Relaxed structures from a DFT study of H on O's site in a stack of orthorhombic Hf0.5Zr0.5O2 between TiN(111) electrodes with 5.6 more O per nm²

They can include metastable forms and reference structures, such as a clean host or a free molecule. Learned potentials proposed many of the starting structures, and made any amorphous part.

A periodic cell (HHf36N60O161Ti80Zr36), relaxed in r2SCAN:
374
Lattice="15.1531 0 0 0 10.5307 0 -0.4786 1.3889 25.1728" pbc="T T T"
Ti 1.723 2.511 0.022
Ti 7.694 2.536 0.017
Ti 4.672 2.578 0.019
Ti 9.167 5.092 0.028
Ti 6.165 5.207 0.003
Ti 12.283 5.261 0.005
Ti 1.699 7.79 0.036
Ti 7.726 7.812 0.009
Ti 10.73 7.828 0.018
Ti 4.654 7.856 0.017
Ti 3.172 10.378 0.047
Ti 9.184 10.353 0.039
Ti 3.21 5.133 0.071
N 13.774 0.854 1.041
N 12.247 3.468 0.992
N 1.668 0.786 1.126
N 4.686 0.799 1.125
N 7.695 0.786 1.135
N 10.717 0.784 1.092
N 6.192 3.444 1.124
N 0.185 3.452 1.067
N 1.657 6.046 1.118
N 10.738 6.027 1.067
N 4.692 6.087 1.144
N 7.695 6.057 1.132
N 13.78 6.1 1.098
N 0.137 8.716 1.065
N 6.199 8.708 1.119
N 12.269 8.731 1.077
N 3.192 3.416 1.169
N 9.187 3.386 1.165
N 3.179 8.676 1.171
N 9.216 8.655 1.16
Ti 12.277 1.709 2.245
Ti 13.784 4.327 2.231
Ti 0.126 1.682 2.269
Ti 3.166 1.682 2.302
Ti 6.195 1.688 2.323
Ti 9.223 1.663 2.3
Ti 1.663 4.309 2.293
Ti 4.701 4.31 2.337
Ti 7.694 4.293 2.336
Ti 10.73 4.288 2.265
Ti 0.118 6.949 2.284
Ti 9.219 6.938 2.3
Ti 3.194 6.96 2.332
Ti 6.192 6.954 2.325
Ti 12.275 6.97 2.288
Ti 1.667 9.578 2.287
Ti 4.687 9.566 2.335
Ti 7.703 9.559 2.34
Ti 10.735 9.575 2.282
Ti 13.773 9.61 2.251
N 1.647 2.568 3.532
N 10.748 2.554 3.522
N 13.78 2.577 3.496
N 0.137 5.205 3.514
N 12.265 5.2 3.506
N 1.645 7.831 3.534
N 10.753 7.816 3.529
N 13.777 7.84 3.514
N 0.127 10.468 3.511
N 12.261 10.475 3.5
N 7.708 2.532 3.583
N 4.691 2.551 3.57
N 3.179 5.205 3.562
N 6.196 5.186 3.579
N 9.221 5.17 3.551
N 4.691 7.828 3.596
N 7.705 7.812 3.588
N 6.192 10.443 3.58
N 9.216 10.436 3.562
N 3.174 10.466 3.553
Ti 13.765 0.816 4.748
Ti 12.275 3.45 4.746
Ti 0.127 3.472 4.746
Ti 1.623 0.822 4.75
Ti 4.694 0.795 4.836
Ti 7.699 0.769 4.828
Ti 10.736 0.798 4.781
Ti 3.178 3.448 4.789
Ti 6.197 3.433 4.832
Ti 9.24 3.425 4.79
Ti 7.705 6.047 4.827
Ti 1.656 6.091 4.792
Ti 4.705 6.064 4.83
Ti 10.73 6.061 4.774
Ti 13.789 6.064 4.769
Ti 0.133 8.726 4.753
Ti 3.151 8.72 4.808
Ti 9.26 8.674 4.785
Ti 12.274 8.721 4.753
Ti 6.221 8.704 4.864
N 12.27 1.711 5.931
N 10.749 4.339 5.936
N 13.768 4.324 5.949
N 1.645 4.351 5.946
N 0.144 6.965 5.949
N 12.267 6.975 5.943
N 1.635 9.611 5.925
N 10.756 9.606 5.93
N 6.199 1.623 6.043
N 0.126 1.688 5.956
N 3.168 1.729 5.969
N 9.251 1.654 5.978
N 7.728 4.246 6.035
N 4.683 4.304 5.983
N 9.261 6.928 5.962
N 3.17 6.987 6.03
N 4.639 9.602 5.996
N 13.766 9.597 5.953
N 6.148 6.932 6.099
N 7.7 9.553 6.071
Ti 1.681 2.6 7.028
Ti 10.78 2.605 7.024
Ti 13.775 2.592 7.043
Ti 12.228 5.212 7.026
Ti 10.768 7.888 7.034
Ti 3.051 10.543 7.046
Ti 12.224 10.494 7.028
Ti 7.736 2.433 7.12
Ti 4.706 2.58 7.126
Ti 0.13 5.209 7.054
Ti 3.179 5.171 7.064
Ti 9.244 5.209 7.08
Ti 7.768 7.712 7.114
Ti 13.796 7.842 7.057
Ti 1.599 7.875 7.058
Ti 4.592 7.957 7.147
Ti 0.152 10.431 7.065
Ti 9.252 10.442 7.095
Ti 6.192 5.082 7.159
Ti 6.037 10.41 7.328
O 1.547 0.939 8.256
O 10.766 0.882 8.25
O 3.08 3.467 8.268
O 12.299 3.499 8.314
O 1.595 6.157 8.306
O 10.759 6.164 8.263
O 12.319 8.785 8.28
O 7.676 5.853 8.423
O 7.651 0.647 8.505
O 13.93 0.776 8.478
O 6.417 3.278 8.492
O 9.369 3.277 8.499
O -0.046 3.431 8.511
O 13.951 6.053 8.501
O 6.533 8.534 8.511
O 9.398 8.548 8.512
O -0.028 8.676 8.524
O 4.72 5.442 8.645
O 4.001 7.837 8.97
H 5.259 10.345 9.062
Hf 5.863 1.523 9.837
Hf 0.506 1.76 9.803
Hf 13.463 4.412 9.785
Hf 0.507 7.024 9.837
Hf 13.469 9.667 9.773
Hf 8.007 4.204 9.858
Hf 5.682 6.914 9.88
Hf 8.009 9.452 9.868
Hf 3.472 9.641 9.914
Hf 10.621 1.955 9.995
Hf 3.339 4.541 10.023
Hf 10.575 7.183 10.03
O 12.076 5.783 10.607
O 12.108 11.072 10.61
O 1.842 3.123 10.657
O 9.257 5.723 10.718
O 1.896 8.384 10.654
O 9.36 11.059 10.73
O 4.606 3.086 10.771
O 12.027 3.253 10.848
O 7.257 7.77 10.849
O 12.026 8.507 10.806
O 1.96 11.081 10.768
O 7.198 2.601 10.916
O 6.628 5.211 10.86
O 1.901 5.835 10.864
O 14.513 3.178 11.128
O 14.564 5.805 11.148
O 4.752 8.385 11.137
O 14.522 8.43 11.14
O 6.862 10.55 11.097
O 14.597 11.061 11.114
O 9.475 3.276 11.241
O 9.444 8.628 11.19
O 4.465 11.14 11.188
O 4.399 5.913 11.293
Zr 3.087 2.046 12.047
Zr 10.862 10.004 12.045
Zr 13.049 1.894 12.136
Zr 10.843 4.675 12.084
Zr 0.961 9.796 12.121
Zr 0.904 4.509 12.171
Zr 13.044 7.186 12.158
Zr 3.103 7.356 12.173
O 10.645 6.792 12.271
Zr 8.382 1.633 12.353
Zr 5.5 4.309 12.376
Zr 8.422 7.011 12.373
Zr 5.488 9.702 12.531
O 1.658 3.024 13.428
O 11.822 3.175 13.391
O 12.405 5.615 13.353
O 7.107 5.742 13.406
O 2.13 5.807 13.444
O 1.606 8.298 13.445
O 6.89 8.386 13.417
O 11.906 8.523 13.402
O 12.297 10.965 13.407
O 2.11 11.084 13.415
O 6.853 3.108 13.466
O 9.608 10.5 13.65
O 7.026 11.039 13.557
O 4.303 2.618 13.686
O 9.703 5.156 13.801
O 14.194 2.425 13.879
O -0.19 5.038 13.932
O 14.182 7.666 13.898
O 4.278 7.897 13.859
O -0.232 10.336 13.865
O 9.189 2.529 14.037
O 4.736 5.203 14.075
O 9.181 7.835 14.123
O 4.673 10.526 14.204
Hf 10.918 6.859 14.546
Hf 10.889 1.587 14.582
Hf 3.042 4.207 14.627
Hf 0.72 1.539 14.683
Hf 8.113 4.215 14.705
Hf 13.249 4.167 14.654
Hf 0.723 6.799 14.698
Hf 5.857 6.858 14.717
Hf 2.999 9.468 14.666
Hf 8.1 9.52 14.744
Hf 13.261 9.478 14.67
Hf 5.802 1.656 14.791
O 12.198 5.599 15.836
O 1.743 2.948 15.949
O 11.848 2.948 15.886
O 11.836 8.225 15.887
O 12.195 10.854 15.907
O 6.803 2.995 16.026
O 2.114 5.576 15.967
O 7.148 5.609 15.967
O 1.737 8.205 15.97
O 6.787 8.256 15.988
O 2.083 10.855 15.975
O 7.13 10.886 16.033
O -0.297 1.024 16.447
O 9.815 1.047 16.354
O 4.136 3.678 16.385
O 9.839 6.342 16.351
O 14.238 8.949 16.444
O 9.159 3.705 16.461
O 14.218 3.677 16.458
O -0.279 6.297 16.46
O 4.803 6.374 16.504
O 4.085 8.98 16.477
O 9.14 9.01 16.494
O 4.796 1.129 16.588
Zr 10.835 4.584 17.137
Zr 13.193 1.918 17.192
Zr 0.735 4.557 17.24
Zr 8.22 7.195 17.235
Zr 13.199 7.203 17.16
Zr 10.829 9.84 17.198
Zr 8.2 1.926 17.253
Zr 3.095 1.952 17.278
Zr 5.756 4.58 17.265
Zr 3.127 7.207 17.261
Zr 0.729 9.826 17.278
Zr 5.742 9.84 17.279
O 11.823 3.204 18.448
O 12.201 5.84 18.403
O 7.141 5.888 18.527
O 11.845 8.468 18.454
O 12.193 11.108 18.51
O 1.749 3.245 18.566
O 6.804 3.259 18.589
O 2.09 5.866 18.56
O 1.761 8.506 18.579
O 6.791 8.516 18.587
O 2.078 11.145 18.578
O 7.151 11.144 18.564
O 14.243 2.516 18.938
O 9.79 5.186 18.871
O 14.241 7.824 18.929
O 9.195 2.54 18.99
O 4.132 2.577 19.04
O -0.304 5.177 18.977
O 4.723 5.189 19.004
O 4.146 7.828 19.034
O 9.201 7.819 18.971
O -0.299 10.434 19.03
O 9.799 10.443 18.954
O 4.738 10.452 19.046
Hf 13.161 4.261 19.676
Hf 10.892 6.893 19.699
Hf 13.168 9.51 19.741
Hf 10.852 1.648 19.751
Hf 0.7 1.66 19.807
Hf 5.809 1.664 19.777
Hf 3.084 4.288 19.832
Hf 8.208 4.298 19.783
Hf 0.697 6.913 19.752
Hf 5.817 6.921 19.776
Hf 3.12 9.534 19.833
Hf 8.17 9.54 19.792
O 12.178 5.6 20.921
O 11.834 2.976 21.026
O 11.812 8.246 21.018
O 7.108 5.578 21.08
O 7.117 10.851 21.097
O 12.201 10.924 21.119
O 1.693 2.98 21.163
O 6.76 2.983 21.194
O 2.072 5.625 21.164
O 1.678 8.249 21.178
O 6.795 8.216 21.207
O 2.122 10.872 21.169
O 14.198 3.642 21.344
O 9.712 6.249 21.282
O 9.22 3.624 21.447
O -0.346 6.345 21.404
O 4.735 6.291 21.43
O 14.152 8.967 21.423
O 9.741 11.522 21.393
O 9.211 8.886 21.477
O -0.309 11.549 21.52
O 4.761 11.574 21.455
O 4.113 3.653 21.552
O 4.122 8.883 21.561
Zr 8.201 1.925 22.235
Zr 10.819 9.812 22.215
Zr 3.144 1.929 22.263
Zr 13.264 2.057 22.319
Zr 10.845 4.674 22.273
Zr 3.13 7.115 22.308
Zr 8.224 7.095 22.275
Zr 0.599 9.798 22.255
Zr 0.46 4.695 22.352
Zr 5.693 4.674 22.384
Zr 5.689 9.919 22.388
Zr 13.259 7.24 22.481
O 11.71 6.251 23.303
O 14.057 5.478 23.607
O 11.831 3.194 23.723
O 11.831 8.763 23.724
O -0.298 3.017 23.819
O 9.561 5.315 23.79
O 7.016 5.823 23.763
O -0.268 8.395 23.812
O 7.163 11.01 23.791
O 5.708 3.195 23.914
O 1.445 5.703 23.909
O 4.214 5.713 23.872
O 5.707 8.478 23.936
O 1.217 10.906 23.923
O 4.212 10.958 23.877
O 13.301 11.156 23.875
O 8.638 2.853 24
O 2.723 2.971 23.98
O 8.697 8.187 23.984
O 2.709 8.272 23.974
O 10.207 10.894 23.951
Ti 13.378 4.007 25.069
Ti -0.348 6.624 25.096
Ti 13.298 9.233 25.096
Ti -0.305 11.892 25.134
Ti 11.759 11.866 25.142
Ti 10.166 3.917 25.163
Ti 5.708 11.855 25.165
